Relaxed surfaces of PbIn2S4 (Pnma)

Miller indices refer to the conventional cell with roughly a = 11.7 Å, b = 3.9 Å, c = 13.8 Å. A slab's termination, or an adsorbate's site, needn't be the most stable one. Unless it was free, the lattice is the bulk crystal's, which may come from another functional.

A (100) slab (8 In, 4 Pb and 16 S atoms), relaxed in r2SCAN:
28
Lattice="3.8669 0 0 0 13.7466 0 0 0 25.4369" pbc="T T F"
S 0.967 2.528 6.871
S 2.9 5.789 7.26
In 2.9 1.103 7.829
S 0.967 13.04 7.989
Pb 0.967 4.425 8.736
In 2.9 7.613 8.788
S 0.967 9.127 9.152
Pb 2.9 11.753 9.756
S 2.9 2.134 10.21
S 2.9 6.706 11.2
S 0.967 12.739 11.687
In 0.967 1.521 11.776
In 0.967 8.397 11.882
S 2.9 9.954 12.386
S 0.967 3.793 13.051
In 2.9 5.349 13.555
S 2.9 1.008 13.75
In 2.9 12.225 13.66
S 0.967 7.041 14.237
S 0.967 11.613 15.227
Pb 0.967 1.994 15.681
S 2.9 4.62 16.285
In 0.967 6.134 16.649
Pb 2.9 9.321 16.701
S 2.9 0.707 17.448
In 0.967 12.644 17.608
S 0.967 7.958 18.177
S 2.9 11.219 18.566

A (100) slab (8 In, 4 Pb and 16 S atoms), relaxed in r2SCAN with the first 12 atoms held:
28
Lattice="3.8669 0 0 0 13.7466 0 0 0 26.2227" pbc="T T F"
In 2.9 8.424 10.957
In 2.9 1.35 11.09
S 2.9 5.878 11.186
S 0.967 13.362 11.602
S 0.967 9.124 12.58
Pb 0.967 4.646 13.062
Pb 2.9 11.52 13.161
S 2.9 2.251 13.642
S 2.9 6.489 14.62
S 0.967 12.752 15.037
In 0.967 8.224 15.132
In 0.967 1.55 15.266
Pb 2.9 7.311 6.956
S 2.9 4.731 7.591
S 2.9 0.129 8.62
S 0.967 7.648 8.792
In 0.967 5.081 9.237
In 0.967 12.349 9.323
S 2.9 10.554 9.571
S 0.967 2.987 10.647
S 2.9 9.861 15.576
S 0.967 3.681 16.652
In 2.9 5.476 16.9
In 2.9 11.954 16.986
S 2.9 0.774 17.43
S 0.967 7.002 17.603
S 0.967 11.604 18.632
Pb 0.967 0.437 19.267

A (302) slab (24 In, 12 Pb and 48 S atoms), relaxed in r2SCAN with the first 30 atoms held:
84
Lattice="3.8669 0 0 0 47.6164 0 0 0 24.3403" pbc="T T F"
S 0.967 29.034 10.258
S 2.9 18.583 10.646
S 2.9 32.336 10.708
S 0.967 9.265 10.763
S 2.9 1.387 10.864
S 0.967 35.569 11.046
S 2.9 5.756 11.178
S 0.967 24.874 11.53
Pb 0.967 3.391 11.873
In 2.9 46.684 11.938
In 2.9 23.116 11.954
Pb 2.9 27.249 11.959
In 0.967 31.089 12.019
S 2.9 44.054 11.997
In 2.9 10.681 12.106
In 0.967 7.175 12.234
S 0.967 21.417 12.343
In 2.9 34.382 12.322
In 0.967 18.788 12.402
Pb 0.967 38.223 12.382
In 0.967 42.356 12.387
Pb 2.9 14.464 12.467
S 2.9 40.597 12.81
S 0.967 12.099 13.162
S 2.9 29.903 13.295
S 0.967 16.469 13.476
S 2.9 8.591 13.577
S 0.967 33.136 13.632
S 0.967 46.889 13.694
S 2.9 36.438 14.082
S 3.575 0.533 7.203
S 2.728 30.747 7.202
S 2.886 14.297 7.283
S 1.398 39.101 7.371
S 2.979 7.518 7.52
S 0.969 17.834 7.573
S 3.464 35.478 7.592
Pb 1.045 9.328 8.093
S 2.901 26.299 8.206
Pb 0.612 32.544 8.292
In 1.646 0.711 8.643
S 1.054 3.86 8.61
In 2.898 16.463 8.622
In 2.901 28.812 8.642
In 1.543 36.667 8.597
In 2.981 5.359 8.687
In 3.334 40.008 8.719
In 0.954 13.43 8.802
In 0.962 24.712 9.031
Pb 0.957 20.036 9.074
S 2.894 22.926 9.151
Pb 3.051 44.142 9.249
S 0.921 41.884 9.721
S 2.889 12.005 9.829
S 1.044 46.142 10.083
S 0.947 15.457 10.272
S 2.885 38.225 10.357
S 0.952 27.246 13.992
S 2.916 2.394 14.065
S 2.756 19.338 14.263
S 0.976 5.838 14.5
S 2.745 23.564 14.632
Pb 1 21.37 15.101
S 0.97 42.555 15.186
In 2.903 40.766 15.308
Pb 2.904 45.432 15.266
In 2.911 4.421 15.535
In 0.97 1.389 15.717
In 0.885 12.486 15.657
S 2.811 13.98 15.731
In 2.148 17.18 15.708
In 1.479 25.515 15.663
In 3.536 28.833 15.736
In 0.967 36.672 15.696
Pb 2.561 32.952 16.047
S 0.971 39.183 16.139
Pb 2.822 8.518 16.249
S 2.9 0.02 16.767
S 0.888 10.323 16.822
S 1.589 30.002 16.758
S 3.403 26.391 17.005
S 0.979 3.556 17.054
S 0.219 17.317 17.148
S 0.804 34.74 17.143

A (301) slab (24 In, 12 Pb and 48 S atoms), relaxed in r2SCAN with the first 28 atoms held:
84
Lattice="3.8669 0 0 0 42.9229 0 0 0 25.1373" pbc="T T F"
Pb 2.9 22.79 11.046
In 2.9 36.386 11.022
S 2.9 28.028 11.053
S 2.9 5.828 11.266
In 0.967 7.637 11.277
S 2.9 9.379 11.307
S 2.9 14.455 11.396
S 2.9 1.485 11.502
In 2.9 11.946 11.881
S 2.9 34.004 11.947
In 0.967 26.503 12.026
S 0.967 31.085 12.157
Pb 2.9 39.972 12.281
S 0.967 37.509 12.387
S 2.9 18.621 12.75
Pb 0.967 16.159 12.857
S 2.9 25.045 12.98
In 2.9 29.627 13.111
S 0.967 22.126 13.19
In 0.967 1.262 13.256
S 0.967 11.723 13.635
S 0.967 41.676 13.742
S 0.967 3.829 13.83
In 2.9 5.571 13.86
S 0.967 7.38 13.871
In 0.967 19.744 14.116
S 0.967 28.102 14.084
Pb 0.967 33.341 14.092
S 2.9 19.577 7.047
S 2.9 22.992 7.118
S 2.9 40.813 7.171
S 2.9 27.444 7.281
Pb 2.9 35.484 7.439
In 0.967 21.228 7.53
S 2.9 14.382 7.668
S 2.9 4.027 7.77
Pb 2.9 11.694 7.883
S 0.967 0.994 8.2
In 2.9 25.213 8.202
In 0.967 39.696 8.274
S 0.967 7.762 8.542
In 2.9 6.25 8.599
S 2.9 31.569 8.743
Pb 0.967 28.844 8.777
S 2.9 37.794 8.857
S 0.967 34.893 9.177
In 0.967 14.64 9.327
In 2.9 42.746 9.286
In 2.9 18.831 9.511
Pb 0.967 3.285 9.642
S 0.967 12.023 9.725
S 0.967 24.966 9.833
S 0.967 17.181 9.868
S 0.967 20.657 9.993
In 0.967 32.481 10.066
S 0.967 41.054 10.362
S 2.9 15.076 14.775
In 2.9 23.649 15.071
S 2.9 35.474 15.145
S 2.9 31.165 15.304
S 2.9 38.949 15.269
S 2.9 1.185 15.412
Pb 2.9 9.923 15.495
In 0.967 37.299 15.626
In 2.9 41.491 15.81
In 0.967 13.385 15.851
S 2.9 21.238 15.961
S 0.967 18.337 16.281
S 0.967 24.562 16.394
Pb 2.9 27.286 16.361
In 0.967 6.957 16.538
S 2.9 5.446 16.595
S 2.9 12.213 16.937
In 2.9 16.435 16.864
In 0.967 30.918 16.936
Pb 0.967 1.513 17.255
S 0.967 9.181 17.367
S 0.967 41.749 17.469
In 2.9 34.903 17.607
Pb 0.967 20.646 17.699
S 0.967 28.686 17.857
S 0.967 15.318 17.966
S 0.967 33.138 18.019
S 0.967 36.553 18.09

A (201) slab (16 In, 8 Pb and 32 S atoms), relaxed in r2SCAN with the first 21 atoms held:
56
Lattice="3.8669 0 0 0 29.9587 0 0 0 26.2724" pbc="T T F"
S 2.9 1.095 11.032
In 0.967 19.538 11.302
In 2.9 23.036 11.576
S 0.967 11.521 11.846
Pb 2.9 26.753 12.369
S 0.967 7.243 12.632
S 2.9 14.75 12.671
In 0.967 1.097 12.8
S 2.9 20.791 12.798
S 0.967 24.324 12.788
In 2.9 5.448 12.851
S 0.967 3.716 13.043
Pb 2.9 9.553 13.33
S 0.967 17.923 13.377
S 0.967 28.629 13.601
In 0.967 13.361 13.83
In 2.9 16.598 14.509
S 2.9 1.33 14.738
S 2.9 12.036 14.962
Pb 0.967 20.406 15.009
S 2.9 26.243 15.296
S 2.9 26.858 7.172
S 0.967 0.488 7.818
Pb 2.9 20.238 8.209
In 0.967 25.883 8.614
In 2.9 28.936 8.675
S 2.9 13.486 9.036
S 2.9 8.985 9.435
S 2.9 24.297 9.39
Pb 0.967 2.529 9.535
S 0.967 21.445 9.636
S 2.9 5.552 10.04
S 2.9 18.287 10.019
In 0.967 7.294 10.136
In 2.9 11.35 10.235
S 0.967 27.839 10.188
Pb 0.967 15.031 10.307
S 0.967 9.356 15.314
S 2.9 5.661 15.549
S 2.9 22.664 15.623
S 0.967 15.238 15.675
Pb 0.967 3.097 15.768
In 0.967 24.608 15.799
In 2.9 28.835 15.947
S 2.9 18.445 16.43
In 0.967 7.252 16.593
In 2.9 10.59 17.277
S 0.967 29.294 17.343
Pb 2.9 14.547 17.987
S 2.9 8.121 18.081
In 0.967 18.346 18.1
In 2.9 22.47 18.136
S 0.967 11.809 18.305
S 0.967 24.161 18.356
S 0.967 20.747 18.736
S 0.967 16.222 19.241
